Relaxed surfaces of Mn2GeLiAsMg (P4mm)

Miller indices refer to the conventional cell with roughly a = 4.0 Å, c = 6.5 Å. A slab's termination, or an adsorbate's site, needn't be the most stable one. Unless it was free, the lattice is the bulk crystal's, which may come from another functional.

A (001) slab (2 As, 2 Ge, 2 Li, 2 Mg and 4 Mn atoms), relaxed in r2SCAN with the first 4 atoms held:
12
Lattice="3.9973 0 0 0 3.9973 0 0 0 25.3436" pbc="T T F"
Ge 0 0 11.009
Li 1.999 1.999 11.667
Mg 0 0 13.677
As 1.999 1.999 14.348
Mg 0 0 7.402
As 1.999 1.999 7.71
Mn 1.999 0 9.455
Mn 0 1.999 9.455
Mn 1.999 0 15.994
Mn 0 1.999 15.994
Ge 0 0 17.574
Li 1.999 1.999 18.218
